Relaxed point defects in BaLaSbO (P4/nmm)

Each is one defect in a periodic cell, named by the atoms that it adds and removes. Nearby atoms may have rearranged, and its site needn't be the most stable one. Unless it was free, the lattice is the bulk crystal's, which may come from another functional.

One O vacancy (Ba12La12O11Sb12, charge +1, atomic moments summing to 0.3 μB), loosely relaxed in r2SCAN+rVV10:
47
Lattice="-4.8974 9.7947 0 -4.8974 -4.8974 -9.564 -4.8974 -4.8974 9.564" pbc="T T T"
O -8.569 1.227 -8.506
Sb -6.063 -1.279 -6.661
Sb -10.962 3.724 -6.636
La -8.581 1.252 -6.328
La -8.57 6.118 -6.135
La -6.14 -6.133 -3.24
La -10.997 -1.247 -3.246
La -6.153 -1.2 -3.233
La -6.089 3.647 -3.234
Sb -8.567 -3.677 -2.935
Sb -3.673 -3.673 -2.923
Sb -8.566 1.219 -2.949
Sb -3.676 1.228 -2.942
O -11.021 -1.226 -1.059
O -6.114 -1.232 -1.057
O -1.228 -1.223 -1.063
O -11.014 3.67 -1.063
O -6.13 3.681 -1.058
Ba -8.574 -6.094 -0.047
Ba -11.018 -3.675 0.016
Ba -6.117 -3.674 0.011
Ba -13.465 -1.253 -0.046
Ba -8.565 -1.232 -0.004
Ba -3.68 -1.224 -0.009
Ba -10.992 1.216 -0.027
Ba -6.121 1.224 0.027
Ba -1.25 1.23 -0.025
Ba -8.564 3.673 -0.007
Ba -3.681 3.68 -0.002
Ba -6.126 6.121 0.013
O -8.571 -3.677 1.058
O -3.674 -3.672 1.077
O -8.582 1.228 1.054
O -3.66 1.219 1.056
Sb -6.182 -6.168 2.936
Sb -11.08 -1.179 2.908
Sb -6.118 -1.235 2.929
Sb -6.119 3.679 2.938
La -8.564 -3.702 3.236
La -8.589 1.226 3.235
La -3.656 1.222 3.238
La -8.569 6.119 3.242
La -6.144 -1.204 6.319
La -11.004 3.682 6.324
Sb -8.576 1.229 6.63
Sb -8.571 6.118 6.645
O -6.121 -1.225 8.506

One Sb vacancy (Ba12La12O12Sb11, charge +3), relaxed in r2SCAN+rVV10:
47
Lattice="-4.8974 9.7947 0 -4.8974 -4.8974 -9.564 -4.8974 -4.8974 9.564" pbc="T T T"
O -8.556 1.216 -8.476
Sb -6.1 -6.093 -6.631
Sb -6.081 -1.27 -6.582
La -3.676 -3.676 -6.417
La -8.601 1.267 -6.304
La -6.355 -6.299 -3.293
La -6.382 -1.004 -3.262
La -5.856 3.453 -3.26
La -11.02 -1.261 -3.228
Sb -8.541 -3.656 -2.92
Sb -3.638 1.133 -2.912
Sb -8.605 1.309 -2.914
O -6.062 -6.038 -1.165
O -6.188 8.48 -1.162
O -6.057 -1.289 -1.138
O -6.189 3.732 -1.136
O -11.025 -1.217 -1.042
Ba -8.574 -6.108 -0.005
Ba -11.02 -3.676 0.049
Ba -6.191 -3.662 0.023
Ba -13.469 -1.244 -0.008
Ba -8.581 -1.219 0.037
Ba -3.676 -1.164 -0.002
Ba -11.014 1.233 0.002
Ba -1.232 1.21 -0.001
Ba -8.571 3.609 -0.001
Ba -3.666 3.666 0.033
Ba -6.054 6.105 0.021
Ba -6.121 1.22 0.064
O -3.674 -3.675 0.9
O -8.573 -8.574 1.044
O -8.588 -3.67 1.088
O -8.575 1.214 1.074
O -3.67 1.232 1.072
Sb -6.108 -1.242 2.937
Sb -11.043 3.643 2.929
Sb -6.139 3.686 2.937
Sb -11.066 -1.184 2.98
La -3.674 -3.67 3.124
La -8.542 -3.713 3.261
La -8.577 1.214 3.26
La -3.668 1.226 3.257
La -6.129 -1.194 6.333
La -10.79 3.843 6.276
Sb -3.673 -3.672 6.62
Sb -8.598 1.203 6.641
O -6.118 -1.236 8.519

One Sb vacancy (Ba12La12O12Sb11, charge +1), relaxed in r2SCAN+rVV10:
47
Lattice="-4.8974 9.7947 0 -4.8974 -4.8974 -9.564 -4.8974 -4.8974 9.564" pbc="T T T"
O -8.573 1.22 -8.509
Sb -6.118 -6.116 -6.635
Sb -6.102 -1.238 -6.618
La -3.676 -3.675 -6.325
La -8.585 1.233 -6.33
La -6.245 -6.218 -3.264
La -11.021 -1.249 -3.235
La -6.253 -1.133 -3.25
La -5.989 3.58 -3.249
Sb -8.569 -3.679 -2.935
Sb -8.584 1.238 -2.93
Sb -3.663 1.206 -2.935
O -6.111 -1.243 -1.085
O -1.242 -1.242 -1.107
O -11.005 3.685 -1.105
O -6.135 3.688 -1.085
O -11.026 -1.216 -1.049
Ba -8.578 -6.121 0
Ba -11.02 -3.676 0.005
Ba -6.15 -3.678 -0.023
Ba -13.465 -1.228 0
Ba -8.577 -1.22 0.008
Ba -3.675 -1.206 -0.036
Ba -11.018 1.221 0.026
Ba -6.122 1.222 0.036
Ba -1.229 1.222 0.024
Ba -8.571 3.65 -0.034
Ba -3.672 3.665 0.007
Ba -6.097 6.122 -0.025
O -3.674 -3.674 0.971
O -8.573 -8.572 1.097
O -8.571 -3.673 1.058
O -8.574 1.224 1.057
O -3.672 1.219 1.058
Sb -6.13 -6.129 2.927
Sb -11.039 -1.216 2.946
Sb -6.115 -1.241 2.927
Sb -6.133 3.682 2.932
La -8.56 -3.687 3.237
La -8.563 1.222 3.243
La -3.682 1.223 3.243
La -8.57 6.118 3.174
La -6.122 -1.206 6.331
La -10.896 3.767 6.298
Sb -8.574 1.227 6.633
Sb -8.571 6.119 6.628
O -6.119 -1.237 8.517

One Sb vacancy (Ba12La12O12Sb11, charge +2, atomic moments summing to 0.2 μB), loosely relaxed in r2SCAN+rVV10:
47
Lattice="-4.8974 9.7947 0 -4.8974 -4.8974 -9.564 -4.8974 -4.8974 9.564" pbc="T T T"
O -8.568 1.221 -8.493
Sb -6.108 -6.106 -6.639
Sb -6.095 -1.252 -6.598
La -3.676 -3.676 -6.349
La -8.599 1.248 -6.317
La -6.295 -6.257 -3.275
La -6.314 -1.073 -3.26
La -5.93 3.519 -3.261
La -11.021 -1.244 -3.229
Sb -8.554 -3.665 -2.928
Sb -3.658 1.168 -2.925
Sb -8.585 1.278 -2.926
O -6.089 -6.081 -1.128
O -6.091 -1.26 -1.11
O -6.154 3.705 -1.111
O -6.158 8.524 -1.13
O -11.024 -1.218 -1.044
Ba -8.576 -6.12 -0.005
Ba -11.02 -3.677 0.025
Ba -6.169 -3.67 -0.007
Ba -13.467 -1.23 -0.004
Ba -8.575 -1.22 0.021
Ba -3.676 -1.188 -0.027
Ba -11.02 1.229 0.012
Ba -6.122 1.221 0.048
Ba -1.226 1.213 0.011
Ba -8.57 3.633 -0.027
Ba -3.672 3.666 0.022
Ba -6.077 6.114 -0.006
O -3.674 -3.675 0.941
O -8.573 -8.572 1.088
O -8.576 -3.674 1.07
O -8.576 1.223 1.062
O -3.669 1.221 1.061
Sb -6.139 -6.139 2.929
Sb -6.115 -1.239 2.93
Sb -6.131 3.682 2.931
Sb -11.047 -1.203 2.966
La -8.547 -3.699 3.247
La -3.673 -3.674 3.151
La -8.567 1.227 3.248
La -3.677 1.217 3.247
La -6.123 -1.21 6.335
La -10.852 3.802 6.288
Sb -3.673 -3.673 6.627
Sb -8.588 1.21 6.636
O -6.12 -1.237 8.519

One Ba vacancy (Ba11La12O12Sb12, charge -2), relaxed in r2SCAN+rVV10:
47
Lattice="-4.8974 9.7947 0 -4.8974 -4.8974 -9.564 -4.8974 -4.8974 9.564" pbc="T T T"
O -8.527 1.242 -8.545
Sb -6.127 -1.228 -6.612
Sb -11.041 3.649 -6.637
La -8.541 1.234 -6.371
La -8.508 6.103 -6.299
La -11.02 -1.196 -3.265
La -11.011 3.638 -3.27
La -6.157 -1.191 -3.231
La -6.148 3.675 -3.195
Sb -8.567 -3.677 -2.972
Sb -8.551 1.239 -2.982
Sb -3.667 -3.631 -2.928
Sb -3.671 1.22 -2.93
O -6.125 -5.941 -1.153
O -11.012 -1.409 -1.147
O -6.176 -1.159 -1.054
O -6.15 3.67 -1.021
O -6.088 8.568 -1.023
Ba -8.324 -6.372 0
Ba -10.912 -3.794 -0.032
Ba -6.224 -3.561 -0.029
Ba -3.682 -1.24 -0.024
Ba -13.248 -1.079 -0.005
Ba -8.811 -0.976 -0.003
Ba -6.111 1.244 0.05
Ba -8.787 3.522 -0.004
Ba -3.659 3.684 -0.025
Ba -6.118 6.12 0.025
Ba -1.23 1.195 0.053
O -8.568 -3.675 1.05
O -3.712 -3.697 1.017
O -8.678 -8.602 1.147
O -3.671 1.221 1.053
O -8.456 1.252 1.151
Sb -6.094 3.691 2.924
Sb -6.129 -6.088 2.99
Sb -11.004 -1.265 2.99
Sb -6.113 -1.222 2.951
La -8.569 -3.677 3.213
La -3.699 -3.687 3.191
La -3.667 1.219 3.242
La -8.628 1.239 3.269
La -6.085 -1.263 6.335
La -10.984 3.664 6.367
Sb -8.573 1.175 6.63
Sb -8.583 6.103 6.583
O -6.061 -1.298 8.511

One La vacancy (Ba12La11O12Sb12, charge -3), relaxed in r2SCAN+rVV10:
47
Lattice="-4.8974 9.7947 0 -4.8974 -4.8974 -9.564 -4.8974 -4.8974 9.564" pbc="T T T"
O -8.59 1.215 -8.507
Sb -6.248 -6.212 -6.645
Sb -6.246 -1.123 -6.616
La -8.572 1.265 -6.324
La -6.048 -1.292 -3.275
La -10.988 3.693 -3.254
La -6.191 3.743 -3.271
La -11.044 -1.179 -3.212
Sb -8.578 -3.668 -2.927
Sb -3.677 -3.672 -2.905
Sb -8.574 1.231 -2.927
Sb -3.665 1.215 -2.931
O -6.133 -6.127 -1.065
O -6.132 -1.214 -1.077
O -6.108 3.663 -1.073
O -6.108 8.578 -1.063
O -11.015 -1.218 -1.037
Ba -11.018 -3.674 0.042
Ba -6.119 -3.682 0.006
Ba -8.574 -1.218 0.001
Ba -3.66 -1.219 -0.014
Ba -6.12 1.223 -0.014
Ba -8.582 3.668 -0.014
Ba -3.667 3.668 0.001
Ba -6.122 6.131 0.006
Ba -8.568 -6.16 0.068
Ba -13.469 -1.185 0.068
Ba -11.052 1.233 0.141
Ba -1.189 1.216 0.141
O -8.569 -8.57 0.656
O -3.673 -3.674 0.999
O -8.549 -3.664 1.058
O -8.513 1.213 1.077
O -3.728 1.236 1.074
Sb -10.89 -1.324 2.937
Sb -6.128 3.67 2.95
Sb -10.892 3.764 2.915
Sb -6.118 -1.222 2.952
La -8.566 -3.714 3.241
La -3.674 -3.672 3.212
La -3.66 1.229 3.249
La -8.581 1.219 3.251
La -6.149 -6.142 6.312
La -6.097 -1.268 6.35
Sb -3.67 -3.669 6.553
Sb -8.557 1.221 6.635
O -6.123 -1.23 8.525

One La vacancy (Ba12La11O12Sb12, charge -2, atomic moments summing to 0.4 μB), relaxed in r2SCAN+rVV10:
47
Lattice="-4.8974 9.7947 0 -4.8974 -4.8974 -9.564 -4.8974 -4.8974 9.564" pbc="T T T"
O -8.588 1.215 -8.497
Sb -6.254 -6.211 -6.628
Sb -6.231 -1.117 -6.623
La -8.558 1.264 -6.321
La -6.049 -1.291 -3.266
La -6.192 3.742 -3.263
La -11.043 -1.177 -3.216
La -10.99 3.698 -3.228
Sb -8.571 -3.667 -2.929
Sb -3.675 -3.672 -2.906
Sb -8.576 1.234 -2.935
Sb -3.664 1.212 -2.935
O -6.128 -1.216 -1.075
O -6.113 3.663 -1.072
O -6.131 -6.127 -1.046
O -11.015 -1.22 -1.042
O -6.11 8.577 -1.044
Ba -8.57 -6.157 0.046
Ba -11.017 -3.674 0.021
Ba -6.119 -3.676 0.009
Ba -13.467 -1.188 0.047
Ba -8.572 -1.22 -0.015
Ba -3.665 -1.21 -0.012
Ba -6.12 1.223 -0.02
Ba -8.577 3.66 -0.014
Ba -3.669 3.671 -0.015
Ba -6.121 6.124 0.006
Ba -11.051 1.224 0.121
Ba -1.189 1.225 0.122
O -8.568 -8.57 0.661
O -8.569 6.121 1.015
O -8.551 -3.663 1.066
O -8.518 1.207 1.08
O -3.724 1.243 1.079
Sb -10.907 -1.33 2.935
Sb -6.101 -1.224 2.947
Sb -6.144 3.675 2.942
Sb -10.883 3.761 2.935
La -8.58 -3.714 3.241
La -3.674 -3.672 3.217
La -3.687 1.265 3.249
La -8.554 1.183 3.251
La -6.148 -6.147 6.338
La -6.096 -1.27 6.344
Sb -3.672 -3.671 6.552
Sb -8.565 1.219 6.631
O -6.124 -1.228 8.519

One interstitial O atom (Ba12La12O13Sb12, charge -2), loosely relaxed in r2SCAN+rVV10:
49
Lattice="-4.8974 9.7947 0 -4.8974 -4.8974 -9.564 -4.8974 -4.8974 9.564" pbc="T T T"
O -8.571 1.181 -8.523
Sb -6.105 -1.267 -6.612
Sb -10.987 3.684 -6.619
La -8.555 1.169 -6.334
La -8.189 6.106 -6.18
La -6.129 4.052 -3.383
La -6.164 -6.105 -3.247
La -10.976 -1.24 -3.245
La -6.159 -1.148 -3.226
Sb -8.569 -3.673 -2.936
Sb -3.673 1.226 -2.94
Sb -8.581 1.293 -2.942
Sb -3.92 -3.653 -2.842
O -6.154 -6.118 -1.056
O -10.985 -1.229 -1.052
O -6.136 3.779 -1.144
O -6.106 8.464 -1.146
O -6.163 -1.127 -1.029
Ba -3.677 -1.194 -0.092
Ba -11.017 1.225 -0.06
Ba -3.67 3.642 -0.098
Ba -10.993 -3.718 -0.002
Ba -6.144 -3.633 -0.004
Ba -13.441 -1.253 -0.018
Ba -1.152 1.134 0.03
Ba -6.19 1.313 0.031
Ba -8.593 3.702 -0.02
Ba -8.561 -6.156 0.068
Ba -8.579 -1.194 0.068
Ba -6.121 6.121 0.08
O -8.568 -3.676 1.046
O -3.671 -3.632 1.044
O -3.671 1.224 1.022
O -13.368 1.2 1.143
O -8.664 1.243 1.14
Sb -6.107 -5.901 2.836
Sb -11.032 -1.449 2.825
Sb -6.14 -1.186 2.949
Sb -6.147 3.658 2.943
La -3.687 -3.622 3.231
La -3.671 1.222 3.21
La -8.57 -3.679 3.252
La -8.948 1.241 3.382
O -11.018 1.218 4.794
La -11.009 3.297 6.188
La -6.081 -1.304 6.338
Sb -8.556 6.056 6.606
Sb -8.323 1.197 6.739
O -6.077 -1.322 8.534

One interstitial Sb atom (Ba12La12O12Sb13, charge +1), relaxed in r2SCAN+rVV10:
49
Lattice="-4.8974 9.7947 0 -4.8974 -4.8974 -9.564 -4.8974 -4.8974 9.564" pbc="T T T"
O -8.549 1.174 -8.475
Sb -6.161 -1.292 -6.597
Sb -10.977 3.646 -6.623
La -8.59 1.211 -6.301
La -8.442 6.034 -6.334
Sb -3.997 -1.285 -4.078
La -6.183 -6.149 -3.227
La -11.085 -1.257 -3.206
La -6.85 -1.284 -3.165
La -6.065 3.597 -3.22
Sb -8.707 -3.847 -2.898
Sb -8.695 1.314 -2.906
Sb -8.511 5.923 -2.852
Sb -3.573 1.3 -2.832
O -6.26 -1.275 -1.05
O -6.103 3.62 -1.051
O -6.076 8.523 -1.087
O -11.023 -1.277 -1.029
O -11.025 3.657 -1.049
Ba -3.7 -1.274 -0.155
Ba -8.565 -6.183 0.034
Ba -11.017 -3.755 0.045
Ba -6.113 -3.714 0.017
Ba -13.427 -1.272 0.044
Ba -10.976 1.216 -0.003
Ba -6.133 1.154 0.02
Ba -8.544 3.644 0.036
Ba -6.081 6.097 0.009
Ba -8.645 -1.283 0.142
Ba -1.196 1.141 0.057
Ba -3.682 3.606 0.071
O -3.662 1.136 1.047
O -8.532 6.121 1.022
O -8.549 -3.744 1.087
O -13.418 1.17 1.069
O -8.534 1.176 1.082
Sb -10.863 3.631 2.881
Sb -10.979 -1.287 2.97
Sb -6.093 -1.291 2.956
Sb -6.079 3.626 2.968
La -8.452 -3.734 3.249
La -3.684 1.105 3.222
La -8.524 6.116 3.203
La -8.522 1.201 3.262
La -10.686 3.644 6.304
La -6.09 -1.262 6.37
Sb -8.529 6.106 6.637
Sb -8.515 1.127 6.657
O -6.133 -1.307 8.562

One interstitial Sb atom (Ba12La12O12Sb13, charge +3), loosely relaxed in r2SCAN+rVV10:
49
Lattice="-4.8974 9.7947 0 -4.8974 -4.8974 -9.564 -4.8974 -4.8974 9.564" pbc="T T T"
O -8.577 1.239 -8.494
Sb -6.198 -6.172 -6.622
Sb -6.201 -1.164 -6.642
La -4.137 -3.668 -6.388
La -8.686 1.18 -6.324
La -6.182 -1.263 -3.24
La -11.012 -1.223 -3.19
La -6.144 3.252 -3.154
La -11.062 3.576 -3.217
Sb -8.54 6.047 -2.989
Sb -8.561 -3.706 -2.899
Sb -8.605 1.132 -2.899
Sb -3.661 1.182 -2.903
O -6.088 -1.307 -1.074
O -11.044 -1.252 -1.006
O -1.215 -1.21 -1.05
O -6.126 3.577 -1.027
O -10.996 3.653 -1.045
Ba -6.12 6.083 -0.077
Ba -8.588 -6.131 -0.019
Ba -11.027 -3.699 0.031
Ba -6.147 -3.711 0.023
Ba -8.564 -1.252 -0.022
Ba -3.645 -1.271 0.008
Ba -13.501 -1.219 0.023
Ba -6.072 1.121 0.031
Ba -1.293 1.25 -0.014
Ba -8.554 3.6 0.008
Ba -3.695 3.659 0.03
Ba -11.034 1.204 0.117
O -8.579 6.055 1.033
O -8.648 -8.577 1.059
O -8.597 -3.679 1.122
O -8.528 1.182 1.084
O -3.679 1.193 1.086
Sb -6.174 -6.105 2.933
Sb -6.076 -1.32 2.931
Sb -11.034 -1.221 2.992
Sb -6.083 3.668 2.952
La -8.189 1.183 3.215
La -8.51 6.093 3.214
La -8.564 -3.705 3.278
La -3.692 1.185 3.266
Sb -11.043 1.182 4.739
La -6.081 -1.237 6.328
La -6.053 -5.827 6.38
Sb -8.534 6.146 6.636
Sb -8.53 1.18 6.67
O -6.138 -1.215 8.499

One interstitial Sb atom (Ba12La12O12Sb13, charge -1), loosely relaxed in r2SCAN+rVV10:
49
Lattice="-4.8974 9.7947 0 -4.8974 -4.8974 -9.564 -4.8974 -4.8974 9.564" pbc="T T T"
O -8.579 1.225 -8.563
Sb -6.198 -6.198 -6.658
Sb -6.222 -1.223 -6.678
La -8.585 1.186 -6.363
La -4.168 -3.716 -6.335
La -6.158 -1.229 -3.279
La -6.116 3.805 -3.334
La -10.988 -1.147 -3.199
La -11.054 3.593 -3.197
Sb -8.572 -3.675 -2.978
Sb -3.676 1.22 -2.981
Sb -3.829 -3.699 -2.903
Sb -8.563 1.254 -2.943
O -6.15 -1.204 -1.098
O -6.113 3.716 -1.128
O -6.133 8.521 -1.128
O -10.993 -1.169 -1.018
O -11.049 3.613 -1.018
Ba -3.702 -1.263 -0.071
Ba -13.474 -1.224 -0.053
Ba -1.28 1.175 -0.146
Ba -6.069 1.268 -0.143
Ba -8.568 3.673 -0.051
Ba -3.65 3.706 -0.069
Ba -8.603 -6.156 0.002
Ba -11.001 -3.657 -0.036
Ba -6.144 -3.694 -0.036
Ba -8.545 -1.195 0.002
Ba -6.124 6.119 -0.028
Ba -11.022 1.223 0.271
O -8.572 -3.676 1.024
O -8.453 1.236 1.045
O -3.674 1.221 0.985
O -8.566 6.119 1.009
O -8.695 -8.587 1.05
Sb -6.093 -5.733 2.915
Sb -11.052 -1.615 2.897
Sb -6.014 -1.25 2.876
Sb -6.051 3.753 2.906
La -8.576 -3.677 3.222
La -3.657 -3.644 3.209
La -3.677 1.224 3.165
La -8.078 1.263 3.224
Sb -11.023 1.224 3.648
La -11.026 3.54 6.232
La -6.089 -1.229 6.287
Sb -8.578 6.086 6.615
Sb -8.411 1.247 6.692
O -6.097 -1.249 8.468

One interstitial Sb atom (Ba12La12O12Sb13, charge -3), loosely relaxed in r2SCAN+rVV10:
49
Lattice="-4.8974 9.7947 0 -4.8974 -4.8974 -9.564 -4.8974 -4.8974 9.564" pbc="T T T"
O -8.627 1.194 -8.554
Sb -6.165 -6.141 -6.626
Sb -6.182 -1.241 -6.616
La -8.572 1.203 -6.354
La -3.902 -3.677 -6.304
La -6.121 3.5 -3.27
La -6.134 -6.122 -3.204
La -6.146 -1.277 -3.224
La -11.004 -1.221 -3.203
Sb -8.569 -3.675 -2.948
Sb -8.611 1.209 -2.93
Sb -3.673 1.225 -2.924
Sb -3.984 -3.688 -2.825
O -6.108 8.566 -1.051
O -10.992 -1.175 -1.004
O -6.158 -1.173 -1.025
O -11.048 3.623 -1.008
O -6.131 3.671 -1.047
Ba -6.121 6.119 -0.102
Ba -8.565 -6.13 0.02
Ba -11.011 -3.69 0.011
Ba -6.128 -3.657 0.01
Ba -13.448 -1.243 -0.004
Ba -8.578 -1.216 0.017
Ba -3.682 -1.231 -0.04
Ba -6.114 1.242 0.002
Ba -1.229 1.202 -0.002
Ba -8.59 3.693 -0.006
Ba -3.663 3.676 -0.034
Ba -11.018 1.226 0.146
O -8.592 -8.582 1.049
O -8.57 -3.673 1.016
O -8.547 1.234 1.045
O -3.671 1.222 1.032
O -8.512 6.151 1.014
Sb -6.082 -5.776 2.843
Sb -11.054 -1.566 2.833
Sb -6.054 -1.218 2.945
Sb -6.077 3.695 2.937
La -8.572 -3.678 3.222
La -3.667 -3.656 3.212
La -3.671 1.225 3.226
La -8.334 1.225 3.257
Sb -11.016 1.216 4.654
La -6.116 -5.957 6.294
La -6.095 -1.176 6.341
Sb -8.525 6.137 6.634
Sb -8.259 1.24 6.75
O -6.086 -1.276 8.54

One interstitial Sb atom (Ba12La12O12Sb13, charge +2, atomic moments summing to 0.5 μB), loosely relaxed in r2SCAN+rVV10:
49
Lattice="-4.8974 9.7947 0 -4.8974 -4.8974 -9.564 -4.8974 -4.8974 9.564" pbc="T T T"
O -8.533 1.151 -8.454
Sb -10.993 3.642 -6.62
Sb -6.097 -1.299 -6.534
La -8.434 5.923 -6.354
La -8.614 1.216 -6.282
Sb -3.928 -1.263 -4.257
La -6.218 -6.178 -3.229
La -11.067 -1.276 -3.218
La -6.103 3.623 -3.231
La -6.777 -1.283 -3.131
Sb -8.696 -3.808 -2.889
Sb -8.669 1.301 -2.898
Sb -8.604 6.014 -2.883
Sb -3.684 1.26 -2.832
O -6.127 3.641 -1.067
O -11.026 3.659 -1.058
O -6.078 8.518 -1.099
O -11.021 -1.283 -1.04
O -6.231 -1.271 -1.028
Ba -3.689 -1.265 -0.12
Ba -11.005 -3.752 0.04
Ba -6.117 -3.714 0.027
Ba -13.419 -1.299 0.028
Ba -1.19 1.121 0.049
Ba -10.985 1.209 -0.01
Ba -6.134 1.171 0.038
Ba -8.557 3.643 0.041
Ba -6.083 6.1 0.029
Ba -8.556 -6.184 0.06
Ba -8.644 -1.264 0.115
Ba -3.7 3.613 0.054
O -8.539 6.114 1.031
O -8.55 -3.722 1.085
O -13.426 1.148 1.062
O -8.543 1.185 1.087
O -3.644 1.164 1.071
Sb -10.864 3.632 2.886
Sb -10.971 -1.306 2.968
Sb -6.085 -1.262 2.955
Sb -6.06 3.627 2.959
La -8.429 -3.626 3.237
La -3.707 1.092 3.245
La -8.529 6.097 3.213
La -8.528 1.21 3.265
La -10.665 3.621 6.305
La -6.08 -1.279 6.382
Sb -8.534 6.097 6.633
Sb -8.526 1.112 6.677
O -6.14 -1.323 8.573

One interstitial Sb atom (Ba12La12O12Sb13, charge +4, atomic moments summing to 0.5 μB), loosely relaxed in r2SCAN+rVV10:
49
Lattice="-4.8974 9.7947 0 -4.8974 -4.8974 -9.564 -4.8974 -4.8974 9.564" pbc="T T T"
O -8.569 1.245 -8.502
Sb -6.183 -6.174 -6.615
Sb -6.198 -1.158 -6.635
La -4.143 -3.661 -6.389
La -8.69 1.181 -6.327
La -6.198 -1.256 -3.258
La -10.995 -1.201 -3.2
La -11.061 3.579 -3.208
La -6.167 3.231 -3.145
Sb -8.482 6.07 -3.004
Sb -8.576 -3.705 -2.917
Sb -8.617 1.13 -2.898
Sb -3.673 1.185 -2.9
O -6.079 -1.33 -1.095
O -11.058 -1.271 -1.02
O -1.219 -1.194 -1.035
O -6.132 3.574 -1.024
O -10.988 3.666 -1.034
Ba -6.125 6.088 -0.072
Ba -8.593 -6.136 -0.036
Ba -11.015 -3.712 0.041
Ba -6.151 -3.697 0.039
Ba -8.566 -1.265 -0.037
Ba -3.645 -1.268 0.023
Ba -13.508 -1.206 0.027
Ba -6.067 1.105 0.017
Ba -1.297 1.274 0.003
Ba -8.546 3.593 0.02
Ba -3.709 3.655 0.034
Ba -11.031 1.197 0.106
O -8.589 6.045 1.046
O -8.642 -8.571 1.065
O -8.589 -3.694 1.14
O -8.523 1.167 1.066
O -3.682 1.194 1.092
Sb -6.07 -1.349 2.925
Sb -6.076 3.67 2.946
Sb -11.038 -1.18 2.999
Sb -11.042 3.592 2.988
La -8.139 1.165 3.182
La -8.477 6.098 3.226
La -8.576 -3.709 3.296
La -3.682 1.187 3.27
Sb -11.031 1.187 4.755
La -6.068 -1.255 6.309
La -6.064 -5.76 6.407
Sb -8.642 1.193 6.607
Sb -8.528 6.151 6.637
O -6.165 -1.19 8.476

One interstitial La atom (Ba12La13O12Sb12, charge +3), loosely relaxed in r2SCAN+rVV10:
49
Lattice="-4.8974 9.7947 0 -4.8974 -4.8974 -9.564 -4.8974 -4.8974 9.564" pbc="T T T"
O -8.591 1.256 -8.535
Sb -6.187 -6.148 -6.624
Sb -6.195 -1.169 -6.65
La -4.143 -3.658 -6.407
La -8.644 1.226 -6.357
La -6.179 -1.264 -3.246
La -10.992 -1.182 -3.208
La -6.166 3.243 -3.159
La -11.044 3.628 -3.208
Sb -8.581 6.091 -2.968
Sb -8.567 -3.673 -2.933
Sb -8.607 1.15 -2.92
Sb -3.669 1.219 -2.916
O -6.098 -1.28 -1.078
O -11.037 -1.213 -1.033
O -1.214 -1.16 -1.047
O -6.129 3.607 -1.042
O -10.999 3.659 -1.035
Ba -6.12 6.121 -0.111
Ba -8.58 -6.107 -0.027
Ba -11.02 -3.661 0.016
Ba -6.117 -3.689 0.014
Ba -13.488 -1.189 0.002
Ba -8.559 -1.241 -0.028
Ba -3.651 -1.245 0.016
Ba -6.053 1.145 -0.004
Ba -1.288 1.301 -0.005
Ba -8.549 3.638 0.001
Ba -3.694 3.691 0.014
Ba -11.019 1.223 0.107
O -8.637 -8.553 1.047
O -8.502 1.204 1.041
O -8.547 6.087 1.034
O -8.569 -3.674 1.092
O -3.671 1.223 1.074
Sb -6.048 -1.295 2.917
Sb -6.052 3.705 2.929
Sb -6.116 -6.081 2.956
Sb -11.028 -1.258 2.95
La -8.573 -3.676 3.246
La -8.096 1.206 3.152
La -8.49 6.119 3.21
La -3.674 1.221 3.256
La -11.016 1.224 4.758
La -6.061 -1.186 6.319
La -6.073 -5.693 6.403
Sb -3.635 -3.6 6.628
Sb -8.559 1.25 6.616
O -6.143 -1.17 8.487

One interstitial La atom (Ba12La13O12Sb12, charge +2, atomic moments summing to 0.4 μB), loosely relaxed in r2SCAN+rVV10:
49
Lattice="-4.8974 9.7947 0 -4.8974 -4.8974 -9.564 -4.8974 -4.8974 9.564" pbc="T T T"
O -8.591 1.257 -8.533
Sb -6.171 -6.15 -6.626
Sb -6.191 -1.184 -6.648
La -4.084 -3.649 -6.385
La -8.626 1.23 -6.352
La -6.167 -1.267 -3.253
La -10.995 -1.191 -3.214
La -6.168 3.285 -3.183
La -11.039 3.639 -3.211
Sb -3.736 -3.683 -2.958
Sb -8.57 -3.672 -2.935
Sb -8.602 1.151 -2.91
Sb -3.673 1.22 -2.926
O -6.1 -1.279 -1.08
O -11.037 -1.208 -1.036
O -1.215 -1.161 -1.045
O -6.127 3.606 -1.045
O -10.999 3.653 -1.035
Ba -6.12 6.12 -0.141
Ba -8.578 -6.11 -0.028
Ba -11.024 -3.657 0.009
Ba -6.113 -3.693 0.009
Ba -13.487 -1.189 0
Ba -8.562 -1.239 -0.032
Ba -3.65 -1.247 0.014
Ba -6.059 1.146 -0.012
Ba -1.283 1.299 -0.012
Ba -8.549 3.637 -0.001
Ba -3.694 3.692 0.012
Ba -11.019 1.222 0.147
O -8.501 1.204 1.045
O -8.546 6.086 1.035
O -8.638 -8.553 1.05
O -8.569 -3.674 1.074
O -3.671 1.223 1.066
Sb -6.056 -1.268 2.919
Sb -6.067 3.701 2.93
Sb -6.136 -6.039 2.966
Sb -11.007 -1.304 2.955
La -8.572 -3.676 3.239
La -8.16 1.199 3.175
La -8.512 6.115 3.214
La -3.671 1.222 3.251
La -11.019 1.226 4.786
La -6.072 -1.187 6.313
La -6.072 -5.733 6.383
Sb -3.633 -3.603 6.641
Sb -8.505 1.232 6.629
O -6.14 -1.172 8.486
